Relaxed structures: amorphous SiO2/HfO2 with an oxide layer of 75% Ge and 25% W

Each slab has the added oxide between SiO2 below and HfO2 above. Learned potentials melted, quenched and relaxed it. DFT then relaxed only its middle, for up to 12 steps.

A slab (Ge6Hf24O114Si24W2), relaxed in r2SCAN:
170
Lattice="10.5 0 0 0 10.5 0 0 0 30" pbc="T T F"
O 1.223 1.496 5.508
O 0.797 4.043 5.5
O 8.543 4.627 5.476
O 10.306 6.548 5.498
O 5.775 4.204 5.737
O 3.434 2.932 5.792
O 0.224 9.252 5.836
Si 10.056 5 5.981
Si 1.808 2.898 6.117
Si 1.114 0.074 6.289
Si 7.151 4.893 6.301
O 6.842 6.506 6.333
O 2.092 7.518 6.329
O 2.669 10.062 6.342
Si 0.482 7.724 6.381
O 4.549 8.046 6.638
Si 4.738 3.371 6.695
Si 3.081 8.616 6.976
Si 5.918 7.465 7.27
O 5.706 2.26 7.465
O 10.038 4.964 7.612
O 0.391 0.531 7.657
O 7.397 4.171 7.747
O 8.363 1.619 7.842
O 1.788 3.089 7.754
O 6.677 8.809 7.751
O 4.088 4.281 7.891
O 0.072 7.45 7.956
Si 7.131 2.637 8.232
Si 9.507 0.617 8.464
O 2.691 8.867 8.542
Si 2.647 4.184 8.626
O 1.87 5.605 8.616
Si 0.286 5.98 8.637
O 5.611 6.534 8.562
O 8.942 9.605 8.569
Si 7.537 9.067 9.097
O 7.052 2.556 9.851
Si 6.551 6.364 9.897
O 6.825 10.238 9.927
O 9.636 1.159 9.996
O 7.478 7.71 9.978
O 7.673 5.213 10.112
O 10.212 5.935 10.106
Si 2.878 9.265 10.116
O 2.349 3.715 10.162
O 2.046 0.139 10.447
O 4.611 2.85 10.452
O 4.425 9.495 10.637
Si 9.087 5.1 10.894
O 9.593 3.579 11.041
O 5.432 6.057 11.013
Si 6.05 2.534 11.112
O 2.23 8.117 11.086
Si 5.842 10.088 11.198
Si 3.312 3.219 11.341
Si 9.528 1.997 11.372
O 5.762 1.085 11.793
Si 1.731 0.73 11.946
O 0.296 1.428 12.195
O 2.776 1.958 12.202
O 6.273 3.765 12.193
O 3.756 4.444 12.331
Si 5.264 5.068 12.286
O 8.991 5.852 12.304
O 6.581 9.119 12.268
O 8.216 1.837 12.36
Si 1.928 8.306 12.683
O 1.842 9.932 12.938
O 0.555 7.521 13.088
O 5.584 6.035 13.539
Si 9.681 6.715 13.476
O 3.204 7.757 13.53
O 8.505 7.746 13.908
Ge 7.343 9.037 13.863
Ge 7.736 1.615 14.07
Ge 4.7 7.337 14.3
O 8.306 10.436 14.317
O 6.068 1.324 14.529
O 10.062 5.575 14.596
O 5.731 8.779 14.675
O 8.519 2.954 15.003
Ge 9.214 4.464 15.654
O 4.405 6.63 15.834
O 1.691 2.21 15.866
Hf 5.369 0.523 16.259
O 8.082 5.647 16.384
O 7.731 8.393 16.371
O 4.467 2.325 16.607
O 3.315 0.195 16.942
O 7.123 1.029 16.919
O 10.19 4.085 17.047
W 2.746 2.035 17.179
W 8.129 7.157 17.491
Hf 4.551 7.329 17.605
O 5.433 9.274 17.613
O 9.943 0.251 17.737
O 2.835 8.208 17.673
Ge 8.516 1.196 17.866
O 9.896 7.703 17.866
O 2.577 3.655 18.089
O 6.447 6.876 18.34
O 8.571 2.721 18.745
O 1.894 1.128 18.822
Hf 3.062 9.75 18.828
Hf 9.96 4.328 18.993
O 4.203 5.721 19.048
O 8.626 5.722 19.117
O 4.787 0.617 19.248
O 8.05 8.429 19.183
Hf 9.958 9.302 19.205
O 7.959 0.359 19.392
O 1.248 5.424 19.403
Ge 2.873 4.652 19.569
Hf 6.254 9.527 19.617
O 4.367 8.453 19.844
O 1.392 8.795 19.766
O 10.272 2.969 20.541
O 3.126 3.18 20.591
Hf 1.266 1.587 20.745
Hf 8.181 1.872 20.738
O 6.497 2.84 20.68
Hf 4.791 1.815 20.817
Hf 4.946 6.733 20.799
Hf 8.161 6.881 20.76
Hf 0.997 6.954 20.823
O 9.815 8.103 20.93
O 10.145 0.393 21.021
O 6.49 8.107 21.064
O 2.985 0.504 21.247
O 2.97 5.899 21.22
O 6.405 0.358 21.28
O 6.527 5.598 21.254
O 9.976 5.652 21.283
O 1.238 1.57 22.881
O 4.744 1.566 22.875
O 8.249 1.566 22.875
O 1.248 6.822 22.889
O 4.754 6.821 22.881
O 8.248 6.819 22.884
O 1.245 4.296 23.078
O 4.748 4.293 23.066
O 8.247 4.292 23.075
O 1.243 9.541 23.081
O 4.744 9.541 23.074
O 8.248 9.539 23.077
Hf 2.994 0.158 23.364
Hf 6.496 0.155 23.358
Hf 9.994 0.159 23.365
Hf 2.998 5.412 23.365
Hf 6.498 5.41 23.363
Hf 9.995 5.411 23.371
Hf 1.244 2.823 24.465
Hf 4.746 2.823 24.457
Hf 8.245 2.819 24.462
Hf 1.245 8.075 24.475
Hf 4.747 8.072 24.468
Hf 8.246 8.071 24.471
O 2.994 1.531 24.832
O 6.497 1.527 24.827
O 9.992 1.528 24.838
O 3.004 6.78 24.84
O 6.497 6.777 24.841
O 9.995 6.779 24.846
O 2.999 3.971 24.887
O 6.493 3.969 24.888
O 9.993 3.97 24.895
O 2.995 9.223 24.895
O 6.495 9.221 24.891
O 9.993 9.222 24.899

A slab (Ge6Hf24O114Si24W2), relaxed in r2SCAN:
170
Lattice="10.5 0 0 0 10.5 0 0 0 30" pbc="T T F"
O 5.078 5.465 5.51
O 4.267 8.167 5.457
O 4.216 2.88 5.585
O 3.462 0.288 5.7
O 9.48 2.924 5.897
O 6.843 3.628 5.949
O 1.594 2.156 5.979
Si 5.203 6.975 6.136
O 1.657 8.867 6.096
Si 5.261 3.991 6.21
O 6.788 7.422 6.238
Si 3.259 9.254 6.207
O 10.28 0.239 6.332
Si 3.172 1.799 6.256
O 8.656 5.58 6.42
Si 0.085 1.847 6.528
Si 8.335 3.964 6.524
O 9.494 8.159 6.468
Si 0.212 9.227 6.819
Si 8.275 7.118 6.9
O 4.516 6.729 7.576
O 4.916 3.97 7.822
O 3.715 9.208 7.777
O 3.427 1.845 7.867
O 0.013 2.103 8.13
O 8.313 3.641 8.104
O 0.502 9.185 8.438
O 8.092 7.309 8.52
Si 3.869 7.798 8.575
Si 4.4 2.756 8.796
Si 9.313 2.744 8.998
O 2.362 7.375 9.003
O 5.733 1.923 9.191
Si 0.94 7.994 9.496
O 10.356 6.767 9.557
O 8.351 1.668 9.686
Si 8.773 6.985 9.93
O 4.773 7.865 9.922
O 3.667 3.547 9.975
O 10.063 3.521 10.241
Si 6.856 1.489 10.25
O 6.899 10.431 10.683
O 8.023 5.79 10.764
O 8.692 8.316 10.808
O 1.044 8.563 10.996
Si 3.388 4.379 11.338
O 3.802 5.952 11.419
O 6.498 2.418 11.522
O 1.794 4.324 11.528
Si 4.491 7.442 11.469
Si 0.233 4.019 11.619
Ge 8.159 9.711 11.653
O 9.68 0.03 11.988
O 2.055 0.345 12.063
O 3.663 8.71 12.088
O 4.58 0.809 12.195
O 9.977 5.293 12.252
Ge 0.711 9.72 12.255
O 4.192 3.493 12.434
Si 8.38 5.552 12.363
O 5.789 7.324 12.404
Si 5.234 2.248 12.528
Si 3.461 10.233 12.599
O 0.034 2.957 12.876
O 7.352 9.36 13.146
O 7.638 4.343 13.179
O 8.164 6.891 13.188
Si 6.885 7.834 13.507
O 1.053 9.141 13.875
O 5.859 2.288 14.01
O 3.464 10.149 14.249
Ge 6.572 3.807 14.48
O 9.691 1.211 14.629
W 0.016 2.876 14.715
O 5.297 4.967 14.769
O 6.474 7.792 15.034
O 1.653 2.67 15.07
O 9.98 4.578 15.226
W 2.272 9.372 15.442
O 9.136 7.205 15.661
O 2.144 7.563 15.678
O 7.454 3.37 15.94
Si 4.541 4.916 16.221
O 2.923 5.19 16.197
O 1.022 10.392 16.241
Ge 9.873 0.542 16.276
Si 9.655 5.841 16.256
O 8.812 9.791 16.598
Hf 7.589 8.238 16.661
O 4.866 3.389 16.804
O 3.392 9.52 16.824
O 10.051 2.196 16.873
Si 2.149 6.443 16.893
O 0.581 6.089 17.083
O 5.093 6.091 17.161
O 6.162 9.499 17.19
Ge 6.605 3.099 17.486
O 8.709 5.478 17.496
O 6.032 1.557 18.317
O 2.649 7.008 18.336
Hf 4.803 9.828 18.455
O 7.987 3.217 18.642
O 7.916 7.669 18.673
O 3.48 0.951 18.828
O 5.835 4.284 18.837
O 0.6 0.55 18.875
O 8.737 0.593 19.029
Hf 9.922 2.42 19.029
O 3.178 4.305 18.977
O 0.07 8.213 18.971
O 0.081 4.349 19.061
Hf 4.543 6.019 19.135
Hf 9.706 6.301 19.09
Hf 4.423 2.688 19.238
O 5.08 7.949 19.191
Ge 9.94 9.779 19.637
O 6.053 9.937 20.17
Hf 2.06 0.747 20.345
Hf 7.211 1.034 20.301
Hf 1.882 7.874 20.34
Hf 6.855 7.966 20.329
Hf 7.216 4.278 20.38
Hf 1.712 4.382 20.376
O 0.867 2.485 20.474
O 6.051 6.051 20.544
O 0.742 6.211 20.524
O 3.238 9.473 20.629
O 5.962 2.601 20.693
O 8.571 5.9 20.686
O 8.652 2.61 20.843
O 3.248 6.183 20.801
O 8.549 9.39 20.797
O 3.289 2.521 20.869
O 0.742 9.621 20.898
O 2.143 0.81 22.451
O 7.393 0.807 22.452
O 2.143 4.308 22.453
O 7.391 4.309 22.453
O 2.143 7.809 22.451
O 7.394 7.805 22.451
O 4.672 7.809 22.65
O 9.922 7.806 22.649
O 4.671 0.809 22.652
O 9.923 0.806 22.651
O 4.671 4.312 22.652
O 9.921 4.303 22.652
Hf 3.561 2.56 22.936
Hf 8.81 2.555 22.937
Hf 3.56 6.061 22.937
Hf 8.811 6.056 22.936
Hf 3.561 9.558 22.936
Hf 8.811 9.557 22.936
Hf 0.899 0.804 24.039
Hf 6.146 0.807 24.039
Hf 0.897 4.304 24.039
Hf 6.146 4.309 24.04
Hf 0.896 7.805 24.038
Hf 6.148 7.807 24.038
O 2.195 2.556 24.409
O 7.441 2.557 24.408
O 2.195 6.059 24.41
O 7.445 6.06 24.411
O 2.195 9.557 24.409
O 7.443 9.56 24.408
O 5.001 2.561 24.465
O 10.253 2.554 24.464
O 5.003 6.061 24.463
O 10.254 6.055 24.461
O 5.003 9.557 24.463
O 10.253 9.555 24.463

A slab (Ge6Hf24O114Si24W2), relaxed in r2SCAN:
170
Lattice="10.5 0 0 0 10.5 0 0 0 30" pbc="T T F"
O 6.141 0.869 5.426
O 4.824 8.987 5.547
O 5.346 5.989 5.604
O 8.602 1.873 5.713
O 6.362 3.542 5.652
O 3.577 0.885 6.046
Si 7.016 2.098 6.053
Si 4.957 0.007 6.154
O 0.947 1.643 6.187
O 10.083 3.88 6.176
O 9.335 6.486 6.237
Si 5.143 7.518 6.214
O 1.465 5.712 6.28
Si 9.977 2.309 6.521
Si 5.979 4.816 6.582
Si 10.425 5.354 6.732
O 6.708 7.78 6.694
O 1.809 9.721 6.838
Si 2.174 0.802 6.867
Si 7.979 6.825 7.112
O 3.753 7.246 7.077
O 7.331 5.355 7.301
Si 2.366 6.455 7.431
O 6.782 2.084 7.665
O 5.356 10.391 7.751
O 5.014 4.557 7.863
O 1.222 7.476 7.976
O 9.706 1.882 8.068
Si 1.21 9.049 8.186
O 10.347 5.186 8.347
O 8.545 7.534 8.432
Si 6.513 0.741 8.522
O 2.41 1.189 8.463
O 10.334 9.829 8.461
O 7.905 10.429 8.541
O 2.702 5.34 8.558
Si 9.359 0.531 8.902
Si 4.13 4.897 9.179
Si 9.508 6.342 9.278
O 2.1 9.296 9.534
O 3.758 3.352 9.626
Si 2.807 2.05 9.786
O 6.178 1.162 10.023
O 4.478 8.376 10.188
O 8.573 5.486 10.291
O 4.819 5.762 10.319
O 10.449 7.162 10.333
O 9.357 0.811 10.496
O 3.646 0.96 10.652
O 1.511 2.51 10.675
Si 2.923 8.591 10.695
O 6.88 7.294 10.793
O 2.42 7.06 10.945
Si 5.297 7.184 10.942
Si 5.139 1.139 11.235
O 0.775 4.949 11.417
Si 0.983 6.541 11.44
Si 7.838 6.21 11.549
Si 1.512 3.601 11.886
Si 9.39 0.115 11.951
O 5.183 2.551 12.002
O 0.181 9.603 12.063
O 3.034 4.037 12.227
O 2.997 9.286 12.186
O 5.544 10.438 12.244
O 6.933 5.104 12.296
O 5.026 7.46 12.544
O 8.312 9.509 12.52
O 8.779 6.895 12.656
Ge 4.596 9.129 12.871
O 9.347 1.314 13.049
Si 4.132 3.187 13.04
O 0.767 7.126 12.96
Ge 9.697 8.384 12.985
O 0.881 3.062 13.286
O 7.056 2.658 13.698
O 3.384 1.961 13.835
Ge 6.616 4.339 13.811
O 4.9 4.208 14.027
Ge 8.344 1.757 14.369
Ge 1.8 2.268 14.552
O 4.815 9.334 14.601
O 10.182 8.629 14.697
O 0.959 0.733 14.828
O 2.669 5.703 14.833
O 10.083 5.481 15.143
Hf 1.004 6.756 15.063
O 7.446 0.454 15.224
O 7.362 5.023 15.204
O 9.247 2.74 15.489
Ge 8.896 4.449 15.846
W 6.059 9.905 15.844
O 2.202 3.276 15.924
W 0.603 9.889 16.122
Si 2.804 4.805 16.196
O 1.455 8.29 16.363
O 6.751 8.514 16.531
O 1.605 5.598 17.035
O 5.031 0.119 17.081
O 4.153 4.871 17.09
O 9.666 10.115 17.116
O 1.768 0.227 17.188
O 8.775 4.577 17.53
O 7.06 0.762 18.688
O 3.498 7.089 18.826
O 10.434 1.8 18.852
O 3.562 1.852 18.881
Hf 4.917 5.473 18.886
O 10.321 7.015 18.898
Hf 1.651 5.991 19.01
O 6.893 6.347 19.036
Hf 8.908 0.391 19.189
Hf 1.78 0.797 19.162
Hf 5.173 0.484 19.25
Hf 8.848 5.425 19.275
O 0.362 4.618 19.673
O 3.178 9.93 19.705
O 5.41 3.862 19.787
O 3.051 4.754 19.794
O 0.412 9.879 19.759
O 5.526 9.126 20.014
O 8.439 9.074 19.993
O 8.535 3.941 20.431
Hf 3.783 2.999 20.519
Hf 6.93 7.771 20.481
Hf 3.634 8.173 20.471
Hf 10.283 8.187 20.502
Hf 10.201 2.911 20.555
O 1.706 7.243 20.816
O 1.739 1.94 20.89
O 8.938 1.295 20.954
O 5.074 1.414 20.991
O 5.131 6.75 20.955
O 8.734 6.763 21.001
O 3.457 2.772 22.628
O 6.965 2.769 22.627
O 10.464 2.77 22.63
O 3.457 8.022 22.625
O 6.965 8.02 22.623
O 10.463 8.019 22.625
O 3.465 0.247 22.819
O 6.967 0.245 22.821
O 10.467 0.243 22.82
O 3.465 5.496 22.82
O 6.967 5.494 22.815
O 10.468 5.492 22.821
Hf 1.715 1.364 23.113
Hf 5.217 1.362 23.111
Hf 8.717 1.361 23.113
Hf 1.715 6.613 23.111
Hf 5.218 6.611 23.106
Hf 8.718 6.611 23.108
Hf 3.465 4.029 24.212
Hf 6.968 4.028 24.208
Hf 10.467 4.026 24.214
Hf 3.465 9.278 24.209
Hf 6.966 9.274 24.208
Hf 10.466 9.275 24.21
O 1.715 2.736 24.585
O 5.215 2.737 24.579
O 8.716 2.734 24.583
O 1.718 5.179 24.641
O 5.219 5.177 24.635
O 8.715 5.177 24.637
O 1.713 7.986 24.581
O 5.216 7.985 24.574
O 8.715 7.983 24.578
O 1.717 10.428 24.639
O 5.216 10.426 24.638
O 8.717 10.424 24.64

A slab (Ge6Hf24O114Si24W2), relaxed in r2SCAN:
170
Lattice="10.5 0 0 0 10.5 0 0 0 29" pbc="T T F"
O 1.266 4.502 5.045
O 9.204 5.132 5.222
O 0.423 7.21 5.154
O 2.024 1.841 5.371
O 6.231 4.824 5.41
O 1.295 9.807 5.439
O 7.524 7.031 5.479
Si 0.225 5.643 5.61
O 9.134 9.117 5.593
O 6.347 9.361 5.56
O 3.734 3.728 5.754
Si 7.704 5.474 5.817
Si 2.143 3.384 5.874
Si 0.193 8.676 5.879
Si 7.675 8.526 6.04
O 3.873 10.435 5.962
Si 2.305 0.413 6.104
Si 4.957 4.532 6.439
Si 5.14 9.681 6.635
O 4.251 5.845 7.077
O 0.579 5.734 7.204
O 1.551 3.405 7.416
O 7.866 5.01 7.365
O 4.654 8.32 7.375
O 0.396 8.59 7.47
O 2.048 0.667 7.688
O 5.615 3.677 7.656
O 7.579 8.41 7.666
O 5.914 10.472 7.837
O 7.849 2.363 8.105
Si 7.139 3.821 8.185
Si 4.088 7.032 8.165
Si 1.022 4.642 8.328
O 2.556 7.418 8.515
Si 7.001 9.549 8.66
Si 1.189 8.236 8.818
O 8.25 10.488 9.038
Si 2.12 0.62 9.307
O 10.382 3.924 9.262
Si 7.806 1.476 9.44
O 2.23 4.934 9.414
O 5.008 6.775 9.432
O 1.716 9.575 9.626
O 7.074 4.262 9.725
O 0.055 7.523 9.748
O 3.585 1.096 9.913
O 1.026 1.627 9.938
O 6.303 1.519 10.037
O 6.42 9.032 10.068
Si 10.37 2.678 10.339
O 8.913 2.015 10.436
Si 4.901 1.383 10.84
O 9.033 5.6 10.813
Si 2.389 5.156 11.037
Si 5.054 6.686 11.042
Si 7.574 4.994 11.061
Si 10.2 6.707 11.119
O 3.818 5.757 11.413
O 6.508 6.141 11.442
O 1.159 6.085 11.45
Si 5.965 9.266 11.61
O 5.123 0.119 11.825
O 4.803 2.719 11.779
O 10.451 3.127 11.877
O 4.925 8.059 11.879
O 2.309 3.902 12.062
O 7.419 3.927 12.295
O 9.689 7.393 12.46
O 7.287 9.276 12.554
Ge 5.878 3.426 12.953
Si 0.98 3.681 12.969
O 0.345 4.928 13.744
O 5.102 4.681 13.845
O 6.371 2.132 14.095
O 1.296 2.56 14.135
O 1.363 7.908 14.123
Si 7.663 9.441 14.112
Hf 10.12 6.687 14.303
O 8.435 0.306 14.602
O 8.787 8.431 14.74
O 6.235 9.429 14.884
O 9.102 2.814 14.967
O 3.587 6.81 14.976
Ge 4.906 5.658 15.285
W 7.553 2.064 15.493
Ge 0.299 2.595 15.544
O 3.564 9.416 15.503
O 8.846 5.832 15.591
W 2.325 8.047 15.638
O 6.251 6.616 15.835
O 0.951 6.484 16.04
Ge 5.162 9.771 16.199
O 0.883 9.092 16.312
Hf 9.534 9.743 16.288
O 0.207 1.11 16.433
O 7.03 3.345 16.509
O 5.018 0.931 16.688
O 4.234 4.851 16.652
O 0.553 3.717 16.818
O 7.763 0.736 16.88
Hf 7.808 6.398 17.11
Ge 0.671 5.398 17.337
O 8.792 8.145 17.406
O 2.883 7.679 17.505
O 5.689 8.969 17.676
O 2.5 2.278 18.121
O 2.195 5.209 18.24
O 9.589 5.433 18.174
Hf 4.077 6.14 18.209
O 2.53 10.332 18.284
O 9.607 10.294 18.287
O 6.135 5.573 18.36
Hf 0.822 1.069 18.549
Hf 4.167 1.156 18.527
Ge 7.865 1.091 18.666
O 9.163 2.243 18.713
O 6.392 2.047 18.888
O 0.677 7.775 19.348
Hf 9.421 8.669 19.518
Hf 2.377 8.775 19.523
Hf 2.43 3.685 19.648
Hf 5.952 3.931 19.612
Hf 9.65 3.952 19.695
O 4.214 7.683 19.692
O 7.66 7.692 19.72
Hf 5.942 8.717 19.672
O 4.241 2.67 19.846
O 0.764 2.527 19.919
O 7.633 10.326 19.91
O 4.165 5.07 19.991
O 4.468 10.302 20.045
O 7.79 4.576 20.145
O 0.81 10.236 20.14
O 0.774 4.988 20.21
O 2.508 3.829 21.743
O 6.012 3.821 21.746
O 9.508 3.824 21.743
O 2.503 9.075 21.743
O 6.01 9.072 21.748
O 9.5 9.075 21.746
O 2.509 1.099 21.944
O 9.507 1.1 21.947
O 6.006 6.346 21.936
O 9.504 6.349 21.933
O 2.507 6.352 21.928
O 6.009 1.096 21.951
Hf 0.755 5.234 22.221
Hf 4.254 5.232 22.226
Hf 7.756 5.23 22.226
Hf 0.756 10.485 22.232
Hf 4.257 10.485 22.238
Hf 7.758 10.482 22.239
Hf 2.509 2.571 23.329
Hf 6.01 2.567 23.333
Hf 9.51 2.57 23.331
Hf 2.505 7.815 23.322
Hf 6.007 7.813 23.326
Hf 9.505 7.814 23.325
O 0.758 3.86 23.694
O 4.256 3.859 23.698
O 7.761 3.858 23.701
O 0.756 6.664 23.748
O 0.752 9.104 23.697
O 4.251 9.103 23.701
O 7.754 9.102 23.706
O 0.76 1.419 23.76
O 4.258 1.419 23.765
O 7.76 1.417 23.767
O 4.253 6.663 23.752
O 7.755 6.662 23.753

A slab (Ge6Hf24O114Si24W2), relaxed in r2SCAN:
170
Lattice="10.5 0 0 0 10.5 0 0 0 30" pbc="T T F"
O 4.432 2.27 5.401
O 1.666 3.479 5.518
O 6.175 0.134 5.687
O 9.395 3.806 5.746
O 7.003 2.709 5.819
Si 5.783 1.675 6.128
Si 3.135 2.977 6.134
O 8.606 9.774 6.07
O 6.801 7.912 6.343
O 7.207 5.324 6.361
O 0.163 8.031 6.393
Si 0.353 3.848 6.47
Si 7.929 3.869 6.472
Si 7.053 9.508 6.513
O 0.58 0.2 6.627
O 3.737 4.37 6.699
O 2.503 6.864 6.846
Si 10.016 9.482 6.81
O 2.725 1.775 7.14
O 0.433 5.36 7.086
Si 6.63 6.561 7.248
Si 0.928 6.899 7.299
Si 3.577 5.791 7.445
O 5.041 6.431 7.537
Si 1.262 1.297 7.63
O 0.365 2.667 7.616
O 5.627 1.62 7.763
O 8.175 3.65 8.059
O 6.676 9.743 8.086
O 9.646 9.429 8.378
O 7.392 6.573 8.693
Si 6.426 0.661 8.821
O 2.892 5.455 8.877
O 0.65 7.372 8.855
O 1.536 0.612 9.058
O 7.923 1.244 9.083
Si 8.19 2.827 9.448
Si 10.219 8.494 9.586
O 5.547 0.366 10.139
Si 8.179 6.47 10.094
O 9.628 2.958 10.185
O 9.441 5.448 10.184
O 6.94 3.411 10.385
O 8.92 7.893 10.371
Si 2.935 5.156 10.451
Si 1.542 0.151 10.584
O 0.705 9.26 10.617
O 1.476 4.388 10.724
O 4.489 4.549 10.795
Si 10.327 4.269 10.881
O 6.938 5.967 11.039
O 3.079 0.141 11.075
Si 6.104 4.566 11.175
O 2.878 6.566 11.208
Si 4.633 10.246 11.323
O 4.607 8.617 11.379
O 0.757 1.165 11.565
Si 3.633 7.592 12.178
O 9.91 4.238 12.445
O 5.226 0.326 12.708
O 6.25 4.372 12.842
O 2.498 8.364 12.978
Si 1.093 1.428 13.117
O 2.244 2.548 13.196
O 4.588 6.736 13.169
O 3.742 4.505 13.8
O 10.494 8.644 13.808
O 1.678 0.156 13.857
O 10.252 1.996 13.854
Si 9.937 3.646 13.947
W 5.372 5.351 14.141
Si 1.54 9.066 14.056
Si 5.487 0.522 14.304
O 7.701 8.875 14.345
Ge 3.298 2.938 14.518
O 6.957 1.095 14.666
O 0.642 4.389 14.705
O 4.431 1.655 14.796
O 8.605 3.516 14.831
O 6.375 6.698 14.873
Ge 9.288 8.84 15.064
O 5.224 9.591 15.089
Ge 6.447 8.377 15.476
O 2.023 8.777 15.534
Hf 8.493 1.679 15.694
O 5.316 4.538 15.77
O 9.207 7.234 15.826
O 9.417 10.398 15.851
O 2.792 3.343 16.129
Ge 1.126 4.198 16.394
O 2.168 5.729 16.558
O 4.248 7.107 16.745
O 0.376 2.6 16.984
O 6.981 8.273 17.127
Hf 2.361 7.813 17.164
O 10.325 4.99 17.345
Hf 4.051 5.248 17.279
Ge 9.869 6.649 17.328
O 7.51 2.075 17.406
O 0.474 7.853 17.786
O 2.97 3.983 18.606
O 5.629 5.827 18.729
O 8.781 6.412 18.746
O 2.773 9.05 18.785
Hf 0.258 2.204 18.934
Hf 6.976 7.417 18.914
O 5.552 0.877 18.974
O 9.121 0.924 18.973
O 2.146 1.3 19.019
O 5.79 3.287 18.973
O 8.942 3.401 19.03
O 2.741 6.509 18.964
W 7.423 2.309 19.242
Hf 3.95 2.262 19.345
O 5.263 8.377 19.354
Ge 3.676 7.783 19.845
O 0.6 3.808 20.109
O 7.538 9.063 20.101
Hf 2.233 5.007 20.352
Hf 9.256 5.083 20.365
O 0.398 9.099 20.351
Hf 2.046 10.228 20.413
Hf 5.703 4.816 20.498
Hf 5.606 10.086 20.454
Hf 9.273 10.107 20.494
O 7.413 3.685 20.709
O 7.345 1.113 20.789
O 3.93 3.723 20.821
O 7.342 6.263 20.828
O 3.919 1.016 20.926
O 0.363 1.095 20.898
O 0.405 6.144 20.89
O 4.029 6.343 20.959
O 3.704 9.046 21.102
O 5.648 5.157 22.549
O 2.149 5.154 22.552
O 9.158 5.155 22.551
O 2.151 10.404 22.55
O 5.652 10.408 22.55
O 9.158 10.404 22.551
O 2.15 2.432 22.747
O 5.647 2.435 22.744
O 9.147 2.433 22.748
O 5.646 7.684 22.747
O 9.144 7.681 22.749
O 2.147 7.682 22.75
Hf 0.399 1.319 23.034
Hf 3.898 1.321 23.034
Hf 7.396 1.323 23.035
Hf 0.396 6.569 23.037
Hf 3.896 6.572 23.036
Hf 7.395 6.571 23.037
Hf 2.15 3.906 24.136
Hf 5.647 3.907 24.134
Hf 9.151 3.906 24.135
Hf 2.147 9.157 24.136
Hf 5.647 9.157 24.136
Hf 9.148 9.156 24.136
O 0.4 5.2 24.511
O 3.897 5.202 24.509
O 7.398 5.2 24.506
O 0.399 10.45 24.509
O 3.897 10.452 24.507
O 7.399 10.451 24.505
O 0.399 2.76 24.558
O 3.899 2.76 24.56
O 7.396 2.761 24.56
O 0.395 8.009 24.561
O 3.898 8.011 24.561
O 7.393 8.01 24.563
